Relaxed structures from a DFT study of the bcc Mo(110) / about 10 Å of melt-quenched TiN / bcc Mo(110) junction

They can include metastable forms and reference structures, such as a clean host or a free molecule. Learned potentials proposed many of the starting structures, and made any amorphous part.

One of the parted halves (Mo60N14Ti15), relaxed in r2SCAN with the first 24 atoms held:
89
Lattice="8.9117 0 0 -4.4559 9.4523 0 0 0 43" pbc="T T F"
Mo 2.228 0 6.5
Mo 6.684 0 6.5
Mo 0 1.575 6.5
Mo 4.456 1.575 6.5
Mo 2.228 3.151 6.5
Mo 6.684 3.151 6.5
Mo 0 4.726 6.5
Mo 4.456 4.726 6.5
Mo -2.228 6.302 6.5
Mo 2.228 6.302 6.5
Mo 0 7.877 6.5
Mo 4.456 7.877 6.5
Mo 0 0 8.728
Mo 4.456 0 8.728
Mo 2.228 1.575 8.728
Mo 6.684 1.575 8.728
Mo 0 3.151 8.728
Mo 4.456 3.151 8.728
Mo -2.228 4.726 8.728
Mo 2.228 4.726 8.728
Mo 0 6.302 8.728
Mo 4.456 6.302 8.728
Mo -2.228 7.877 8.728
Mo 2.228 7.877 8.728
Mo 6.674 0.001 10.961
Mo -0.009 1.564 10.952
Mo 4.466 1.571 10.951
Mo 6.686 3.144 10.962
Mo 2.235 3.15 10.953
Mo 0.006 4.729 10.958
Mo 4.46 4.728 10.956
Mo -2.233 6.299 10.966
Mo 2.234 6.314 10.96
Mo -0.007 7.883 10.957
Mo 4.453 7.875 10.962
Mo -2.234 9.443 10.953
Mo 2.266 1.568 13.152
Mo 6.675 1.561 13.222
Mo 0.004 3.158 13.15
Mo 4.484 3.153 13.197
Mo 2.268 4.747 13.183
Mo 6.663 4.706 13.178
Mo -0.006 6.323 13.167
Mo 4.468 6.308 13.225
Mo -2.237 7.877 13.2
Mo 2.225 7.887 13.209
Mo 0 9.432 13.184
Mo 4.437 9.449 13.168
Mo -0.047 4.772 15.235
Mo 0.082 1.564 15.257
Mo 2.219 3.234 15.344
Mo 2.193 0.034 15.408
Mo 4.441 1.574 15.374
Mo 4.46 7.782 15.447
Mo -2.138 6.345 15.468
Mo 2.196 6.279 15.454
Mo -0.038 7.824 15.456
Mo 6.834 3.103 15.558
Mo 4.693 4.72 15.561
Mo 2.144 9.409 15.552
N 3.814 3.04 16.648
N 1.446 4.831 16.732
N 3.844 6.247 16.83
Ti 0.258 3.44 17.484
N -1.159 6.963 17.491
N 6.394 0.201 17.623
Ti 8.259 0.894 17.637
Ti 2.42 1.661 17.671
N 7.161 2.898 17.653
Ti 3.143 4.538 17.775
Ti -1.913 4.987 17.765
Ti -2.786 8.206 17.847
Ti 2.958 7.667 17.904
Ti 0.036 8.894 17.883
Ti 5.276 2.335 17.998
Ti 0.549 6.111 18.27
N 0.624 2.007 18.844
N 2.72 0.039 19.033
N 4.288 8.675 18.953
N 3.397 3.032 19.139
N 1.269 7.713 19.108
N -0.283 4.546 19.223
Ti 6.64 0.034 19.609
Ti 7.576 2.773 19.599
Ti 1.049 0.557 20.006
N 5.859 1.783 20.046
Ti 1.636 3.275 19.998
Ti 3.76 1.445 20.129
N 2.1 1.797 21.135

One of the parted halves (Mo60N24Ti23), relaxed in r2SCAN with the first 24 atoms held:
107
Lattice="8.9117 0 0 -4.4559 9.4523 0 0 0 43" pbc="T T F"
Mo 1.981 1.044 34.123
Mo 6.437 1.044 34.123
Mo -0.247 2.619 34.123
Mo 4.209 2.619 34.123
Mo 1.981 4.195 34.123
Mo 6.437 4.195 34.123
Mo -0.247 5.77 34.123
Mo 4.209 5.77 34.123
Mo -2.475 7.346 34.123
Mo 1.981 7.346 34.123
Mo -0.247 8.921 34.123
Mo 4.209 8.921 34.123
Mo -0.247 1.044 36.351
Mo 4.209 1.044 36.351
Mo 1.981 2.619 36.351
Mo 6.437 2.619 36.351
Mo -0.247 4.195 36.351
Mo 4.209 4.195 36.351
Mo -2.475 5.77 36.351
Mo 1.981 5.77 36.351
Mo -0.247 7.346 36.351
Mo 4.209 7.346 36.351
Mo -2.475 8.921 36.351
Mo 1.981 8.921 36.351
Ti 2.259 7.121 20.27
N 3.31 5.402 20.567
Ti 4.302 3.815 20.655
Ti -0.387 8.216 20.686
N -2.101 7.31 20.879
N 0.658 6.408 21.046
N 1.747 8.847 20.991
N 5.933 4.585 21.19
Ti 5.101 6.451 21.17
Ti -1.043 5.415 21.298
N 3.361 0.478 21.445
N 0.085 3.73 21.421
Ti 1.723 4.81 21.835
Ti 5.193 0.425 22.352
Ti -2.603 8.762 22.378
Ti 3.065 2.129 22.47
Ti 3.185 8.316 22.492
Ti -0.068 2.256 22.627
N 4.895 7.172 22.901
N -0.037 0.248 23.084
Ti 6.319 4.163 23.088
N -1.203 5.688 23.202
Ti 0.491 6.856 23.176
N 2.16 5.779 23.647
N 7.153 2.497 23.773
N 1.42 2.773 23.776
N 4.484 4.035 23.829
N 1.635 8.703 23.769
N 4.016 1.221 23.888
Ti 4.277 5.93 24.258
N -2 8.616 24.318
Ti 7.278 0.687 24.705
Ti 2.475 4.106 24.785
Ti -3.93 8.431 24.815
Ti 4.995 2.518 24.93
Ti -1.693 6.628 24.874
Ti 2.222 1.228 25.008
Ti -0.04 9.074 25.039
Ti 2.126 7.294 25.213
Ti -0.246 3.179 25.251
N 0.133 7.043 25.272
N 5.4 6.625 25.715
N 5.734 1.014 26.078
N 3.395 2.691 26.091
N -1.683 4.293 26.079
N 3.442 8.775 26.07
N 1.15 4.335 26.187
Mo -0.089 0.928 27.229
Mo 6.536 2.583 27.328
Mo 4.226 7.296 27.342
Mo 4.122 1.094 27.411
Mo -2.492 5.668 27.385
Mo -0.182 7.338 27.366
Mo 1.863 2.661 27.451
Mo 4.219 4.093 27.499
Mo 2.059 5.698 27.482
Mo -2.348 8.91 27.467
Mo 1.919 9.016 27.454
Mo -0.267 4.24 27.651
Mo 1.975 1.014 29.631
Mo 6.442 1.039 29.643
Mo -0.264 2.589 29.649
Mo -2.478 7.339 29.63
Mo 4.202 8.911 29.623
Mo 4.211 2.624 29.657
Mo 1.997 4.195 29.697
Mo 6.422 4.185 29.705
Mo -0.259 5.799 29.687
Mo 4.24 5.775 29.673
Mo 2 7.34 29.673
Mo -0.218 8.919 29.695
Mo -0.245 1.028 31.893
Mo 4.21 1.034 31.886
Mo 1.977 2.615 31.89
Mo 6.431 2.618 31.893
Mo -0.246 4.191 31.9
Mo 4.204 4.195 31.909
Mo -2.472 5.776 31.902
Mo 1.98 5.78 31.898
Mo -0.253 7.344 31.902
Mo 4.217 7.341 31.88
Mo -2.482 8.917 31.884
Mo 1.993 8.923 31.897

One of the parted halves (Mo60N24Ti23, net moment 0.8 μB), relaxed in r2SCAN with the first 24 atoms held:
107
Lattice="8.9117 0 0 -4.4559 9.4523 0 0 0 43" pbc="T T F"
Mo 1.981 1.044 34.123
Mo 6.437 1.044 34.123
Mo -0.247 2.619 34.123
Mo 4.209 2.619 34.123
Mo 1.981 4.195 34.123
Mo 6.437 4.195 34.123
Mo -0.247 5.77 34.123
Mo 4.209 5.77 34.123
Mo -2.475 7.346 34.123
Mo 1.981 7.346 34.123
Mo -0.247 8.921 34.123
Mo 4.209 8.921 34.123
Mo -0.247 1.044 36.351
Mo 4.209 1.044 36.351
Mo 1.981 2.619 36.351
Mo 6.437 2.619 36.351
Mo -0.247 4.195 36.351
Mo 4.209 4.195 36.351
Mo -2.475 5.77 36.351
Mo 1.981 5.77 36.351
Mo -0.247 7.346 36.351
Mo 4.209 7.346 36.351
Mo -2.475 8.921 36.351
Mo 1.981 8.921 36.351
Ti 2.257 7.1 20.244
Ti 4.306 3.809 20.642
N 3.308 5.403 20.586
Ti -0.364 8.202 20.676
N -2.087 7.31 20.875
N 1.769 8.814 21.022
N 0.663 6.395 21.052
N 5.937 4.591 21.187
Ti 5.115 6.448 21.161
Ti -1.04 5.41 21.299
N 3.385 0.47 21.441
N 0.074 3.722 21.42
Ti 1.716 4.792 21.839
Ti 5.21 0.416 22.358
Ti -2.57 8.756 22.386
Ti 3.076 2.117 22.462
Ti 3.201 8.311 22.509
Ti -0.059 2.248 22.627
N 4.912 7.171 22.892
N -0.037 0.242 23.095
Ti 6.321 4.155 23.079
N -1.199 5.679 23.206
Ti 0.491 6.848 23.184
N 2.174 5.788 23.633
N 7.155 2.492 23.772
N 1.427 2.784 23.768
N 4.49 4.036 23.837
N 1.643 8.702 23.779
N 4.024 1.218 23.886
Ti 4.283 5.932 24.246
N -1.989 8.612 24.318
Ti 7.287 0.689 24.712
Ti 2.486 4.105 24.785
Ti -3.919 8.424 24.82
Ti 5.003 2.516 24.929
Ti -1.684 6.608 24.885
Ti 2.227 1.231 25.001
Ti -0.036 9.071 25.041
Ti -0.244 3.186 25.246
Ti 2.135 7.293 25.214
N 0.141 7.038 25.274
N 5.402 6.621 25.713
N 5.739 1.013 26.08
N 3.399 2.691 26.089
N -1.679 4.303 26.073
N 3.45 8.773 26.073
N 1.156 4.338 26.183
Mo -0.082 0.928 27.228
Mo 6.543 2.584 27.328
Mo 4.232 7.295 27.344
Mo 4.125 1.096 27.409
Mo 1.867 2.662 27.449
Mo -2.489 5.669 27.389
Mo -0.177 7.339 27.369
Mo 4.223 4.093 27.499
Mo 2.064 5.697 27.483
Mo -2.343 8.911 27.467
Mo 1.925 9.016 27.455
Mo -0.263 4.241 27.648
Mo 1.977 1.015 29.631
Mo 6.445 1.04 29.643
Mo -0.261 2.59 29.648
Mo -2.475 7.34 29.631
Mo 4.205 8.911 29.623
Mo 4.214 2.624 29.657
Mo 2 4.195 29.696
Mo 6.425 4.186 29.705
Mo -0.256 5.799 29.687
Mo 4.242 5.775 29.674
Mo 2.003 7.34 29.674
Mo -0.216 8.919 29.695
Mo -0.243 1.029 31.893
Mo 4.211 1.034 31.886
Mo 1.978 2.615 31.89
Mo 6.432 2.618 31.892
Mo -0.245 4.191 31.9
Mo 4.205 4.195 31.909
Mo -2.47 5.776 31.902
Mo 1.981 5.781 31.898
Mo -0.252 7.345 31.902
Mo 4.218 7.341 31.88
Mo -2.481 8.918 31.884
Mo 1.995 8.924 31.897

One of the parted halves (Mo60N38Ti38), relaxed in r2SCAN with the first 24 atoms held:
136
Lattice="8.9117 0 0 -4.4559 9.4523 0 0 0 43" pbc="T T F"
Mo 2.228 0 6.5
Mo 6.684 0 6.5
Mo 0 1.575 6.5
Mo 4.456 1.575 6.5
Mo 2.228 3.151 6.5
Mo 6.684 3.151 6.5
Mo 0 4.726 6.5
Mo 4.456 4.726 6.5
Mo -2.228 6.302 6.5
Mo 2.228 6.302 6.5
Mo 0 7.877 6.5
Mo 4.456 7.877 6.5
Mo 0 0 8.728
Mo 4.456 0 8.728
Mo 2.228 1.575 8.728
Mo 6.684 1.575 8.728
Mo 0 3.151 8.728
Mo 4.456 3.151 8.728
Mo -2.228 4.726 8.728
Mo 2.228 4.726 8.728
Mo 0 6.302 8.728
Mo 4.456 6.302 8.728
Mo -2.228 7.877 8.728
Mo 2.228 7.877 8.728
Mo -0.003 7.88 10.95
Mo 4.453 7.878 10.949
Mo 2.24 0.003 10.952
Mo 6.675 -0.001 10.954
Mo 0.003 1.583 10.955
Mo 4.46 1.576 10.975
Mo 2.231 3.143 10.964
Mo 6.684 3.152 10.962
Mo 0.011 4.724 10.954
Mo 4.451 4.719 10.953
Mo -2.226 6.309 10.952
Mo 2.221 6.297 10.965
Mo 0.022 0.017 13.132
Mo 4.45 6.278 13.147
Mo 2.248 1.583 13.218
Mo 6.703 1.578 13.19
Mo 0.036 3.147 13.207
Mo 4.434 3.143 13.21
Mo -2.202 4.728 13.166
Mo 2.233 4.713 13.197
Mo 0 6.323 13.219
Mo -2.212 7.887 13.167
Mo 2.185 7.877 13.16
Mo 0.006 9.451 13.22
Mo 6.612 3.219 15.28
Mo 4.323 7.941 15.256
Mo 6.733 0.078 15.351
Mo 0.035 4.65 15.416
Mo 4.465 4.717 15.403
Mo 2.34 6.278 15.413
Mo -2.382 6.36 15.406
Mo -2.212 9.336 15.363
Mo 0.055 1.68 15.513
Mo 4.559 1.443 15.572
Mo 2.363 3.137 15.554
Mo 0.111 7.667 15.585
N -0.825 6.189 16.627
N -3.068 7.981 16.67
N -0.729 3.101 16.767
N 1.38 6.726 17.172
Ti 2.703 1.124 17.57
Ti 4.784 6.52 17.648
Ti -4.332 9.441 17.638
Ti 6.604 1.912 17.674
Ti -1.541 4.68 17.747
N 4.667 1.328 17.815
N 2.333 3.031 17.756
Ti 2.232 8.221 17.783
Ti 2.165 4.965 17.871
Ti -0.081 6.777 18.565
Ti 0.512 2.679 18.688
Ti 4.163 3.117 18.792
N 0.315 4.834 18.856
N 3.923 5.123 18.879
N -2.176 6.385 18.871
N 3.963 7.937 18.929
N 1.501 0.591 18.981
N 7.917 1.292 19.034
N 6.191 3.405 18.999
N 1.225 8.183 19.468
Ti -2.941 8.082 19.623
Ti 4.565 0.433 19.712
Ti 5.769 5.073 19.934
Ti 3.076 9.247 20.292
Ti 3.443 6.429 20.418
N 3.683 2.21 20.473
Ti 7.208 2.579 20.517
N -1.168 8.683 20.696
Ti 2.017 1.08 20.821
N 0.518 2.791 20.805
Ti 0.378 4.78 20.857
N 6.083 0.9 21.139
N 5.266 6.745 21.131
N 2.244 5.077 21.207
N -1.771 4.65 21.424
Ti -1.592 6.792 21.443
Ti 0.741 7.952 21.481
N -0.036 0.324 21.868
N 2.715 7.75 21.86
Ti 3.084 3.528 22.018
Ti 4.601 1.376 22.38
N 0.219 6.238 22.473
Ti 0.411 2.055 22.686
Ti 5.328 5.222 22.657
Ti 4.618 7.91 22.674
N 2.481 1.534 22.79
Ti 6.974 0.167 22.974
N 4.84 3.289 22.973
Ti 2.323 5.981 23.116
N -2.158 7.194 23.291
N 0.423 9.035 23.26
Ti -1.144 4.93 23.443
N 2.304 4.056 23.936
Ti -2.075 9.222 23.913
N 4.145 6.386 24.021
N -0.536 3.164 24.203
Ti 0.046 7.278 24.286
Ti 6.298 2.681 24.36
N 6.167 4.812 24.614
Ti 4.225 4.365 24.737
Ti 2.705 2.216 24.783
N -3.869 8.763 24.775
Ti -2.815 6.868 25.017
N 6.944 0.533 25.082
N 1.654 6.647 25.06
Ti 3.209 7.92 25.122
Ti 4.914 0.401 25.19
Ti -0.013 1.274 25.205
Ti 0.872 4.167 25.199
N 4.568 2.325 25.424
N -1.05 8.439 25.44
N 1.245 2.541 26.069

One of the parted halves (Mo60), relaxed in r2SCAN with the first 24 atoms held:
60
Lattice="8.9117 0 0 -4.4559 9.4523 0 0 0 43" pbc="T T F"
Mo 0.572 0.759 34.04
Mo 5.028 0.759 34.04
Mo 2.8 2.335 34.04
Mo 7.256 2.335 34.04
Mo 0.572 3.91 34.04
Mo 5.028 3.91 34.04
Mo -1.656 5.486 34.04
Mo 2.8 5.486 34.04
Mo 0.572 7.061 34.04
Mo 5.028 7.061 34.04
Mo -1.656 8.636 34.04
Mo 2.8 8.636 34.04
Mo 2.8 0.759 36.268
Mo 7.256 0.759 36.268
Mo 0.572 2.335 36.268
Mo 5.028 2.335 36.268
Mo -1.656 3.91 36.268
Mo 2.8 3.91 36.268
Mo 0.572 5.486 36.268
Mo 5.028 5.486 36.268
Mo -1.656 7.061 36.268
Mo 2.8 7.061 36.268
Mo -3.884 8.636 36.268
Mo 0.572 8.636 36.268
Mo 2.803 0.758 27.444
Mo 7.256 0.758 27.444
Mo 0.572 2.332 27.446
Mo 5.03 2.332 27.445
Mo -1.653 3.908 27.443
Mo 2.8 3.907 27.444
Mo 0.575 5.483 27.446
Mo 5.03 5.482 27.446
Mo -1.655 7.06 27.443
Mo 2.803 7.059 27.444
Mo -3.882 8.634 27.445
Mo 0.572 8.634 27.446
Mo 0.573 0.758 29.569
Mo 5.029 0.758 29.569
Mo 2.801 2.333 29.57
Mo 7.257 2.333 29.569
Mo 0.574 3.909 29.569
Mo 5.03 3.909 29.568
Mo -1.654 5.484 29.568
Mo 2.801 5.485 29.569
Mo 0.573 7.059 29.568
Mo 5.029 7.06 29.569
Mo -1.655 8.634 29.569
Mo 2.802 8.635 29.568
Mo 2.801 0.76 31.81
Mo 7.257 0.76 31.809
Mo 0.573 2.334 31.81
Mo 5.028 2.334 31.81
Mo -1.656 3.91 31.809
Mo 2.801 3.91 31.809
Mo 0.572 5.484 31.809
Mo 5.029 5.484 31.809
Mo -1.655 7.061 31.809
Mo 2.8 7.061 31.809
Mo -3.883 8.635 31.809
Mo 0.573 8.635 31.809
